Relaxed structures from a DFT study of B substituting for Si at the coincidence interface of C54 TiSi2(001) with Ti-terminated TiN(111)

They can include metastable forms and reference structures, such as a clean host or a free molecule. Learned potentials proposed many of the starting structures, and made any amorphous part.

A periodic cell (BN57Si83Ti118), relaxed in r2SCAN with the first 59 atoms held:
259
Lattice="11.873 4.1324 0 2.3153 12.3972 0 -0.4881 -0.3071 22.7451" pbc="T T T"
N 1.489 0.721 18.71
N 5.993 2.881 18.668
N 3.136 3.07 18.7
N 7.623 5.269 18.695
N 4.684 5.479 18.718
N 9.222 7.666 18.739
N 3.45 8.088 18.72
N 10.833 10.036 18.676
N 7.937 10.29 18.726
N 2.166 10.709 18.737
N 12.441 12.46 18.709
N 9.554 12.662 18.678
N 6.671 12.865 18.701
N 11.152 15.067 18.676
N 10.489 5.062 18.759
N 1.853 5.725 18.753
N 12.097 7.457 18.769
N 6.315 7.886 18.763
N 5.061 10.464 18.775
Ti 6.109 4.567 19.762
Ti 10.93 11.698 19.77
Ti 0.026 -0.016 19.913
Ti 4.564 2.109 19.883
Ti 1.655 2.391 19.912
Ti 8.968 4.285 19.94
Ti 7.717 6.919 19.888
Ti 4.81 7.104 19.927
Ti 12.232 9.164 19.925
Ti 9.324 9.356 19.869
Ti 3.497 9.743 19.923
Ti 8.077 11.992 19.931
Ti 5.141 12.143 19.874
Ti 12.467 14.15 19.894
Ti 9.672 14.332 19.906
Ti 3.227 4.673 19.955
Ti 10.572 6.721 20.025
Ti 1.941 7.447 19.95
Ti 6.492 9.552 20.028
Si 1.203 1.204 22.134
Si 3.486 2.709 22.093
Si 8.522 5.519 22.101
Si 6.182 6.657 22.086
Si 1.659 9.376 22.079
Si 10.833 9.557 22.088
Si 8.543 10.79 22.101
Si 3.856 11.013 22.117
Si 8.488 13.602 22.071
Si 10.798 15.091 22.109
Si 3.765 5.577 22.229
Si 1.316 6.602 22.236
Ti 6.071 3.892 22.257
Ti 1.279 3.96 22.319
Ti 10.782 3.991 22.339
Ti 3.899 8.213 22.34
Ti 8.494 8.15 22.325
Ti 6.212 12.269 22.303
Ti 10.915 12.4 22.256
Si 10.831 6.714 22.496
Si 6.184 9.599 22.482
Ti 5.433 2.253 1.524
Ti 12.57 14.644 1.531
Si 7.875 3.649 1.588
Si 3.095 3.669 1.62
Si 5.38 4.999 1.606
Ti 7.818 6.378 1.62
Si 3.048 9.104 1.637
Ti 10.195 10.509 1.608
Si 3.078 11.891 1.615
Si 7.861 11.864 1.646
Si 12.62 11.91 1.593
Si 5.358 13.263 1.592
Si 10.124 13.25 1.585
Ti 0.721 2.224 1.71
Si 10.141 5.021 1.69
Ti 3.063 6.384 1.681
Si 5.5 7.768 1.696
Si 10.185 7.778 1.722
Si 7.817 9.115 1.716
Si 12.513 9.125 1.679
Ti 5.406 10.543 1.71
Ti 3.114 2.245 3.735
Si 5.536 3.63 3.732
Si 10.277 11.919 3.74
Si 7.773 13.264 3.721
Si 12.536 13.265 3.739
Si 0.713 0.83 3.823
Si 0.736 3.645 3.786
Si 10.288 3.619 3.761
Si 3.08 4.994 3.785
Si 7.81 4.962 3.785
Ti 5.487 6.355 3.791
Ti 10.223 6.374 3.823
Si 7.879 7.747 3.809
Si 3.128 7.777 3.784
Si 5.439 9.12 3.803
Si 10.22 9.136 3.811
Ti 3.081 10.512 3.774
Ti 7.848 10.52 3.8
Ti 12.603 10.535 3.764
Si 5.47 11.945 3.82
Ti 10.19 14.642 3.754
Si 1.993 3.02 5.792
Ti 9.033 12.579 5.846
Si 4.368 1.587 5.856
Si 6.653 2.934 5.916
Ti 4.308 4.309 5.917
Ti 9.074 4.295 5.938
Si 11.37 5.601 5.874
Si 1.937 5.714 5.886
Si 6.732 5.692 5.943
Si 4.264 7.061 5.893
Ti 6.655 8.426 5.923
Ti 1.9 8.455 5.902
Si 9.065 9.775 5.894
Si 4.307 9.852 5.901
Si 11.378 11.142 5.901
Si 6.62 11.187 5.9
Si 11.443 13.961 5.907
Si 13.731 15.303 5.93
Si 9.002 7.05 5.972
Ti 11.438 8.348 5.964
Ti 4.256 12.645 6.004
B 0.726 2.323 7.234
Si 9.114 11.139 7.919
Si 4.343 2.898 8.035
Ti 2.002 4.273 8.003
Si 4.345 5.731 8.028
Si 9.227 5.76 8.048
Si 1.867 7.025 7.995
Ti 4.321 8.442 8.013
Si 11.488 9.748 8.023
Si 6.725 9.852 8.013
Ti 6.655 12.615 7.974
Si 9.17 13.937 7.966
Ti 6.751 4.308 8.138
Ti 11.526 4.318 8.112
Si 6.652 7.06 8.102
Ti 9.011 8.475 8.133
Si 1.998 9.824 8.057
Si 4.285 11.155 8.074
Ti 11.45 12.524 8.074
Si 11.441 15.286 8.095
Si 2.004 1.399 8.509
Ti 11.409 7.216 9.112
Si 8.061 11.963 9.848
Ti 5.733 2.235 10.073
Ti 7.792 6.057 10.132
Ti 3.054 6.393 10.072
Ti 10.29 10.427 10.13
Ti 5.566 10.563 10.128
Si 3.372 3.456 10.241
Si 5.599 7.905 10.223
Si 3.151 9.014 10.195
Ti 12.839 14.858 10.167
Si 8.049 3.445 10.306
Si 1.235 4.578 10.35
Si 10.423 5.085 10.409
Si 5.233 5.19 10.355
Si 7.84 9.587 10.445
Si 3.446 12.026 10.357
Si 12.573 12.086 10.372
Si 5.968 13.136 10.414
Si 10.287 13.127 10.369
Si 9.471 7.928 10.603
Ti 1.578 2.412 12.408
Ti 8.034 11.942 12.371
Ti 4.417 2.167 12.474
Ti 9.011 4.34 12.507
Ti 3.235 4.788 12.477
Ti 10.561 6.714 12.509
Ti 4.83 7.087 12.489
Ti 1.976 7.415 12.509
Ti 12.15 9.139 12.542
Ti 3.547 9.845 12.511
Ti 5.105 12.158 12.536
Ti 9.68 14.364 12.524
Ti -0.081 -0.005 12.574
Ti 6.194 4.515 12.557
Ti 7.736 6.995 12.603
Ti 6.406 9.523 12.576
Ti 10.941 11.744 12.57
Ti 12.533 14.077 12.637
Ti 9.31 9.363 12.662
N 2.944 1.448 13.691
N 0.103 1.669 13.688
N 7.514 3.602 13.746
N 4.606 3.832 13.673
N 1.709 4.045 13.665
N 9.101 6.016 13.736
N 6.217 6.21 13.709
N 3.33 6.435 13.718
N 10.699 8.382 13.744
N 4.915 8.802 13.7
N 2.084 9.047 13.718
N 12.341 10.792 13.706
N 9.417 11.038 13.732
N 6.545 11.22 13.69
N 3.643 11.455 13.746
N 8.153 13.61 13.67
N 7.81 8.626 13.779
N 11.029 13.397 13.753
N 12.659 15.775 13.76
Ti 1.472 0.722 14.931
Ti 5.965 2.885 14.911
Ti 3.09 3.112 14.909
Ti 7.597 5.277 14.944
Ti 4.718 5.487 14.928
Ti 1.832 5.704 14.923
Ti 12.09 7.451 14.929
Ti 3.443 8.104 14.94
Ti 5.039 10.489 14.942
Ti 9.543 12.67 14.923
Ti 6.663 12.883 14.897
Ti 10.475 5.066 14.953
Ti 9.213 7.684 14.987
Ti 6.314 7.88 14.968
Ti 10.839 10.062 14.953
Ti 7.92 10.291 14.959
Ti 2.182 10.708 14.968
Ti 12.442 12.444 14.954
Ti 11.166 15.067 14.965
N -0.015 -0.006 16.233
N 4.471 2.152 16.184
N 1.599 2.381 16.21
N 8.988 4.343 16.224
N 6.093 4.549 16.197
N 3.21 4.764 16.203
N 10.605 6.725 16.235
N 7.714 6.944 16.235
N 4.821 7.156 16.223
N 1.952 7.372 16.219
N 12.214 9.114 16.216
N 9.319 9.334 16.233
N 6.433 9.545 16.234
N 3.564 9.763 16.234
N 10.932 11.728 16.211
N 8.035 11.952 16.207
N 5.174 12.161 16.207
N 12.559 14.121 16.231
N 9.662 14.335 16.202
Ti 2.979 1.43 17.48
Ti 0.111 1.66 17.525
Ti 7.487 3.61 17.464
Ti 4.589 3.826 17.464
Ti 1.721 4.045 17.508
Ti 9.102 5.997 17.517
Ti 6.203 6.218 17.484
Ti 3.338 6.422 17.502
Ti 10.724 8.386 17.513
Ti 7.812 8.602 17.531
Ti 4.948 8.831 17.533
Ti 2.057 9.043 17.502
Ti 12.333 10.78 17.482
Ti 9.433 10.987 17.467
Ti 6.555 11.208 17.511
Ti 3.68 11.439 17.495
Ti 11.057 13.396 17.475
Ti 8.178 13.607 17.469
Ti 12.683 15.792 17.518

A periodic cell (BN57Si83Ti118), relaxed in r2SCAN with the first 59 atoms held:
259
Lattice="11.873 4.1324 0 2.3153 12.3972 0 -0.4881 -0.3071 22.7451" pbc="T T T"
N 1.489 0.721 18.71
N 5.993 2.881 18.668
N 3.136 3.07 18.7
N 7.623 5.269 18.695
N 4.684 5.479 18.718
N 9.222 7.666 18.739
N 3.45 8.088 18.72
N 10.833 10.036 18.676
N 7.937 10.29 18.726
N 2.166 10.709 18.737
N 12.441 12.46 18.709
N 9.554 12.662 18.678
N 6.671 12.865 18.701
N 11.152 15.067 18.676
N 10.489 5.062 18.759
N 1.853 5.725 18.753
N 12.097 7.457 18.769
N 6.315 7.886 18.763
N 5.061 10.464 18.775
Ti 6.109 4.567 19.762
Ti 10.93 11.698 19.77
Ti 0.026 -0.016 19.913
Ti 4.564 2.109 19.883
Ti 1.655 2.391 19.912
Ti 8.968 4.285 19.94
Ti 7.717 6.919 19.888
Ti 4.81 7.104 19.927
Ti 12.232 9.164 19.925
Ti 9.324 9.356 19.869
Ti 3.497 9.743 19.923
Ti 8.077 11.992 19.931
Ti 5.141 12.143 19.874
Ti 12.467 14.15 19.894
Ti 9.672 14.332 19.906
Ti 3.227 4.673 19.955
Ti 10.572 6.721 20.025
Ti 1.941 7.447 19.95
Ti 6.492 9.552 20.028
Si 1.203 1.204 22.134
Si 3.486 2.709 22.093
Si 8.522 5.519 22.101
Si 6.182 6.657 22.086
Si 1.659 9.376 22.079
Si 10.833 9.557 22.088
Si 8.543 10.79 22.101
Si 3.856 11.013 22.117
Si 8.488 13.602 22.071
Si 10.798 15.091 22.109
Si 3.765 5.577 22.229
Si 1.316 6.602 22.236
Ti 6.071 3.892 22.257
Ti 1.279 3.96 22.319
Ti 10.782 3.991 22.339
Ti 3.899 8.213 22.34
Ti 8.494 8.15 22.325
Ti 6.212 12.269 22.303
Ti 10.915 12.4 22.256
Si 10.831 6.714 22.496
Si 6.184 9.599 22.482
Ti 5.422 2.255 1.529
Ti 12.556 14.65 1.536
Si 3.078 3.667 1.632
Si 7.859 3.655 1.592
Si 5.366 4.999 1.607
Ti 7.803 6.38 1.62
Si 3.033 9.104 1.64
Ti 10.182 10.516 1.604
Si 3.065 11.895 1.626
Si 12.608 11.912 1.601
Si 5.35 13.269 1.599
Si 10.113 13.257 1.583
Ti 0.707 2.227 1.722
Si 10.13 5.027 1.692
Ti 3.048 6.382 1.686
Si 5.48 7.767 1.705
Si 10.175 7.777 1.727
Si 7.805 9.116 1.715
Si 12.5 9.121 1.687
Ti 5.393 10.54 1.703
Si 7.846 11.87 1.653
Si 5.488 3.631 3.744
Si 10.217 11.934 3.744
Si 7.734 13.274 3.74
Si 12.49 13.279 3.746
Si 0.656 0.83 3.824
Ti 3.067 2.252 3.765
Si 10.243 3.633 3.776
Si 0.72 3.651 3.803
Si 3.032 4.987 3.797
Si 7.774 4.97 3.789
Ti 5.439 6.355 3.798
Ti 10.189 6.374 3.837
Si 3.083 7.775 3.796
Si 7.844 7.751 3.811
Si 5.399 9.123 3.804
Si 10.143 9.152 3.8
Ti 3.037 10.52 3.786
Ti 7.805 10.525 3.804
Ti 12.551 10.54 3.778
Si 5.449 11.939 3.8
Ti 10.149 14.654 3.752
Si 4.321 1.602 5.89
Si 1.843 2.883 5.918
Si 6.605 2.937 5.917
Ti 4.254 4.306 5.925
Ti 9.02 4.316 5.948
Si 1.889 5.711 5.902
Si 4.206 7.052 5.904
Ti 6.608 8.42 5.919
Ti 11.358 8.448 5.905
Ti 1.854 8.484 5.905
Si 4.255 9.845 5.906
Si 9.014 9.842 5.927
Si 6.574 11.193 5.904
Si 11.319 11.219 5.895
Ti 4.226 12.576 5.942
Ti 8.976 12.587 5.877
Si 11.392 13.997 5.909
Si 6.675 5.683 5.95
Si 11.434 5.695 5.966
Si 8.95 7.043 5.957
Si 13.68 15.344 5.958
Ti 1.891 4.291 8.011
Si 1.806 7.074 7.992
Si 11.32 7.104 8.04
Ti 4.244 8.447 8.008
Si 6.661 9.83 7.982
Si 11.346 9.867 7.999
Ti 6.653 12.595 8.02
Si 9.08 13.962 7.989
Si 1.952 1.566 8.09
Si 4.224 2.921 8.1
Si 4.252 5.727 8.064
Si 9.046 5.715 8.113
Si 6.553 7.049 8.092
Ti 8.977 8.461 8.099
Si 1.946 9.846 8.084
Si 4.241 11.171 8.084
Si 8.893 11.244 8.07
Ti 11.364 12.589 8.08
Si 11.345 15.313 8.117
Ti 6.622 4.318 8.161
Ti 11.45 4.326 8.177
B 8.022 12.091 9.809
Si 12.482 9.059 9.972
Ti 0.557 2.278 10.143
Ti 5.636 2.3 10.09
Ti 2.879 6.304 10.101
Ti 10.142 10.505 10.126
Ti 5.588 10.552 10.111
Ti 7.734 6.23 10.18
Si 5.48 7.909 10.196
Si 3.055 8.93 10.224
Ti 12.708 14.832 10.191
Si 2.966 3.435 10.339
Si 7.934 3.545 10.324
Si 10.115 7.878 10.35
Si 3.463 11.96 10.342
Si 9.949 13.032 10.343
Si 5.102 5.133 10.368
Si 10.156 5.097 10.37
Si 7.842 9.056 10.373
Si 12.462 12.093 10.375
Si 6.212 12.982 10.47
Ti 8.074 11.967 12.242
Ti 12.159 9.109 12.416
Ti -0.081 0.02 12.528
Ti 4.455 2.155 12.519
Ti 8.999 4.332 12.535
Ti 6.201 4.52 12.539
Ti 3.289 4.79 12.517
Ti 10.586 6.675 12.516
Ti 4.845 7.083 12.485
Ti 1.971 7.419 12.509
Ti 6.434 9.492 12.521
Ti 3.564 9.853 12.484
Ti 10.933 11.744 12.548
Ti 9.699 14.375 12.499
Ti 1.633 2.395 12.581
Ti 9.332 9.313 12.575
Ti 5.145 12.129 12.552
Ti 7.737 6.971 12.657
Ti 12.557 14.091 12.665
N 2.988 1.412 13.709
N 0.113 1.657 13.738
N 4.626 3.829 13.697
N 1.727 4.07 13.662
N 6.224 6.205 13.725
N 3.338 6.442 13.716
N 10.721 8.375 13.717
N 4.934 8.802 13.683
N 2.103 9.048 13.717
N 12.341 10.776 13.67
N 9.423 11.006 13.679
N 6.574 11.203 13.659
N 3.647 11.455 13.736
N 11.038 13.393 13.731
N 8.173 13.597 13.658
N 7.513 3.599 13.755
N 9.109 6.002 13.76
N 7.829 8.628 13.765
N 12.674 15.781 13.766
Ti 1.491 0.704 14.948
Ti 5.979 2.881 14.91
Ti 3.106 3.094 14.939
Ti 4.73 5.488 14.934
Ti 1.834 5.698 14.907
Ti 12.101 7.459 14.931
Ti 3.451 8.103 14.933
Ti 10.849 10.058 14.913
Ti 7.936 10.284 14.921
Ti 5.058 10.477 14.927
Ti 12.45 12.442 14.947
Ti 9.55 12.66 14.896
Ti 6.676 12.867 14.9
Ti 10.48 5.057 14.964
Ti 7.603 5.271 14.961
Ti 9.222 7.681 14.977
Ti 6.327 7.884 14.963
Ti 2.197 10.705 14.962
Ti 11.171 15.053 14.966
N -0.008 -0.012 16.238
N 4.484 2.143 16.191
N 1.606 2.38 16.222
N 8.992 4.337 16.23
N 6.096 4.544 16.205
N 3.214 4.767 16.206
N 10.611 6.724 16.235
N 7.722 6.945 16.236
N 4.829 7.158 16.223
N 1.958 7.373 16.212
N 12.217 9.117 16.209
N 9.329 9.333 16.216
N 6.444 9.547 16.226
N 3.574 9.762 16.23
N 10.936 11.719 16.196
N 8.051 11.939 16.198
N 5.187 12.149 16.21
N 12.565 14.117 16.227
N 9.669 14.322 16.198
Ti 2.985 1.427 17.486
Ti 0.116 1.66 17.527
Ti 7.489 3.607 17.465
Ti 4.591 3.824 17.466
Ti 1.723 4.048 17.511
Ti 9.105 5.998 17.522
Ti 6.206 6.22 17.486
Ti 3.338 6.424 17.503
Ti 10.726 8.388 17.506
Ti 7.816 8.604 17.525
Ti 4.951 8.831 17.53
Ti 2.058 9.042 17.499
Ti 12.334 10.779 17.472
Ti 9.438 10.984 17.458
Ti 6.561 11.205 17.506
Ti 3.685 11.435 17.496
Ti 11.059 13.391 17.471
Ti 8.184 13.603 17.466
Ti 12.684 15.789 17.518

A periodic cell (BN57Si83Ti118), relaxed in r2SCAN with the first 59 atoms held:
259
Lattice="11.873 4.1324 0 2.3153 12.3972 0 -0.4881 -0.3071 22.7451" pbc="T T T"
N 1.489 0.721 18.71
N 5.993 2.881 18.668
N 3.136 3.07 18.7
N 7.623 5.269 18.695
N 4.684 5.479 18.718
N 9.222 7.666 18.739
N 3.45 8.088 18.72
N 10.833 10.036 18.676
N 7.937 10.29 18.726
N 2.166 10.709 18.737
N 12.441 12.46 18.709
N 9.554 12.662 18.678
N 6.671 12.865 18.701
N 11.152 15.067 18.676
N 10.489 5.062 18.759
N 1.853 5.725 18.753
N 12.097 7.457 18.769
N 6.315 7.886 18.763
N 5.061 10.464 18.775
Ti 6.109 4.567 19.762
Ti 10.93 11.698 19.77
Ti 0.026 -0.016 19.913
Ti 4.564 2.109 19.883
Ti 1.655 2.391 19.912
Ti 8.968 4.285 19.94
Ti 7.717 6.919 19.888
Ti 4.81 7.104 19.927
Ti 12.232 9.164 19.925
Ti 9.324 9.356 19.869
Ti 3.497 9.743 19.923
Ti 8.077 11.992 19.931
Ti 5.141 12.143 19.874
Ti 12.467 14.15 19.894
Ti 9.672 14.332 19.906
Ti 3.227 4.673 19.955
Ti 10.572 6.721 20.025
Ti 1.941 7.447 19.95
Ti 6.492 9.552 20.028
Si 1.203 1.204 22.134
Si 3.486 2.709 22.093
Si 8.522 5.519 22.101
Si 6.182 6.657 22.086
Si 1.659 9.376 22.079
Si 10.833 9.557 22.088
Si 8.543 10.79 22.101
Si 3.856 11.013 22.117
Si 8.488 13.602 22.071
Si 10.798 15.091 22.109
Si 3.765 5.577 22.229
Si 1.316 6.602 22.236
Ti 6.071 3.892 22.257
Ti 1.279 3.96 22.319
Ti 10.782 3.991 22.339
Ti 3.899 8.213 22.34
Ti 8.494 8.15 22.325
Ti 6.212 12.269 22.303
Ti 10.915 12.4 22.256
Si 10.831 6.714 22.496
Si 6.184 9.599 22.482
Ti 5.395 2.212 1.523
Ti 12.529 14.613 1.535
Si 3.048 3.622 1.628
Si 7.834 3.612 1.594
Si 5.337 4.96 1.591
Ti 7.775 6.338 1.612
Si 3.005 9.07 1.636
Ti 10.154 10.476 1.603
Si 3.039 11.852 1.632
Si 12.579 11.879 1.601
Si 5.321 13.223 1.596
Si 10.084 13.218 1.579
Ti 0.678 2.179 1.719
Si 10.101 4.981 1.691
Ti 3.017 6.347 1.678
Si 5.456 7.726 1.7
Si 10.143 7.728 1.726
Si 7.777 9.072 1.711
Si 12.473 9.079 1.676
Ti 5.365 10.499 1.701
Si 7.818 11.825 1.654
Si 5.452 3.577 3.723
Si 10.162 11.886 3.744
Si 7.684 13.218 3.733
Si 12.433 13.231 3.744
Si 0.607 0.776 3.825
Ti 3.021 2.203 3.754
Si 0.667 3.595 3.795
Si 10.198 3.58 3.781
Si 2.97 4.944 3.771
Si 7.726 4.918 3.777
Ti 5.385 6.305 3.777
Ti 10.141 6.32 3.837
Si 3.018 7.732 3.782
Si 7.796 7.695 3.803
Si 5.337 9.072 3.796
Si 10.098 9.099 3.79
Ti 2.989 10.465 3.797
Ti 7.748 10.471 3.803
Ti 12.495 10.494 3.768
Si 5.402 11.889 3.807
Ti 10.099 14.602 3.752
Si 4.252 1.515 5.878
Si 1.773 2.81 5.889
Si 6.536 2.861 5.917
Ti 4.187 4.214 5.854
Ti 8.948 4.238 5.943
Si 1.804 5.631 5.879
Si 6.584 5.615 5.935
Si 4.154 7.009 5.872
Ti 1.78 8.399 5.901
Ti 6.545 8.361 5.893
Ti 11.292 8.363 5.893
Si 8.951 9.745 5.914
Si 4.197 9.755 5.938
Si 6.497 11.093 5.913
Si 11.243 11.138 5.888
Ti 8.902 12.507 5.876
Si 11.323 13.919 5.917
Si 11.368 5.617 5.974
Si 8.888 6.959 5.952
Ti 4.157 12.494 5.95
Si 13.604 15.248 5.967
Si 4.019 5.611 7.868
Si 4.135 2.85 8.046
Ti 1.802 4.204 7.985
Si 1.698 6.985 7.99
Si 6.586 7.037 7.984
Si 11.25 9.76 7.986
Si 8.866 11.101 8.003
Ti 6.498 12.518 7.994
Si 8.95 13.861 8.01
Si 1.859 1.48 8.106
Ti 6.504 4.255 8.144
Si 8.96 5.621 8.129
Si 11.215 7.014 8.051
Ti 4.178 8.293 8.056
Ti 8.889 8.367 8.1
Si 1.856 9.728 8.113
Si 6.553 9.722 8.057
Si 4.138 11.081 8.092
Ti 11.264 12.497 8.09
Si 11.229 15.231 8.11
Ti 11.345 4.229 8.174
B 5.188 6.469 9.317
Ti 2.859 6.188 10.043
Si 12.387 8.979 9.952
Si 7.699 11.846 10.006
Ti 0.514 2.165 10.144
Ti 5.502 2.198 10.094
Ti 7.493 6.108 10.142
Ti 10.07 10.405 10.129
Ti 5.394 10.416 10.171
Ti 12.5 14.614 10.187
Si 2.85 3.463 10.321
Si 7.818 3.491 10.334
Si 3.047 8.797 10.287
Si 3.19 11.714 10.345
Si 12.456 11.811 10.309
Si 5.5 13.292 10.295
Si 10.105 4.972 10.364
Si 9.877 7.736 10.373
Si 7.624 8.861 10.394
Si 10.018 13.044 10.352
Si 5.034 4.875 10.476
Ti 4.859 7.153 12.339
Ti 12.211 9.152 12.413
Ti 8.136 11.985 12.443
Ti 4.448 2.168 12.538
Ti 8.973 4.324 12.54
Ti 3.294 4.798 12.514
Ti 10.603 6.67 12.51
Ti 2 7.443 12.482
Ti 3.572 9.868 12.486
Ti 10.962 11.758 12.529
Ti 5.142 12.154 12.524
Ti 9.705 14.376 12.502
Ti -0.085 0.034 12.568
Ti 1.65 2.399 12.563
Ti 6.198 4.537 12.592
Ti 7.758 6.998 12.611
Ti 9.357 9.316 12.588
Ti 6.475 9.576 12.574
Ti 12.571 14.12 12.704
N 2.988 1.423 13.73
N 0.126 1.674 13.745
N 4.625 3.837 13.713
N 1.736 4.077 13.669
N 9.115 6.01 13.742
N 6.224 6.248 13.692
N 3.379 6.471 13.676
N 10.746 8.384 13.697
N 4.96 8.828 13.654
N 2.116 9.061 13.725
N 12.362 10.799 13.676
N 9.462 11.011 13.708
N 6.589 11.245 13.685
N 3.661 11.474 13.743
N 11.055 13.402 13.748
N 8.182 13.624 13.697
N 7.512 3.596 13.774
N 7.845 8.633 13.766
N 12.673 15.798 13.775
Ti 5.983 2.885 14.931
Ti 3.111 3.109 14.945
Ti 4.74 5.515 14.918
Ti 1.854 5.717 14.899
Ti 12.107 7.471 14.929
Ti 6.333 7.891 14.944
Ti 3.475 8.125 14.913
Ti 10.859 10.069 14.91
Ti 7.95 10.289 14.945
Ti 5.072 10.502 14.93
Ti 9.572 12.675 14.921
Ti 6.678 12.877 14.921
Ti 1.495 0.72 14.955
Ti 10.482 5.066 14.969
Ti 7.613 5.29 14.952
Ti 9.231 7.687 14.97
Ti 2.206 10.718 14.981
Ti 12.468 12.446 14.952
Ti 11.179 15.07 14.98
N -0.005 -0.004 16.243
N 4.486 2.155 16.204
N 1.608 2.389 16.226
N 8.993 4.348 16.233
N 6.099 4.56 16.203
N 3.223 4.781 16.2
N 10.616 6.732 16.235
N 7.725 6.955 16.229
N 4.838 7.168 16.213
N 1.973 7.381 16.206
N 12.23 9.126 16.205
N 9.341 9.335 16.219
N 6.451 9.552 16.226
N 3.582 9.768 16.23
N 10.949 11.724 16.202
N 8.058 11.946 16.209
N 5.189 12.158 16.221
N 12.573 14.123 16.233
N 9.674 14.331 16.212
Ti 2.986 1.431 17.489
Ti 0.117 1.664 17.529
Ti 7.491 3.612 17.466
Ti 4.592 3.832 17.471
Ti 1.728 4.052 17.511
Ti 9.105 6.002 17.519
Ti 6.209 6.225 17.482
Ti 3.342 6.429 17.496
Ti 10.73 8.39 17.507
Ti 7.819 8.604 17.525
Ti 4.954 8.833 17.527
Ti 2.062 9.042 17.501
Ti 12.34 10.781 17.472
Ti 9.443 10.985 17.463
Ti 6.563 11.207 17.515
Ti 3.687 11.437 17.497
Ti 11.064 13.395 17.475
Ti 8.185 13.607 17.475
Ti 12.687 15.793 17.524
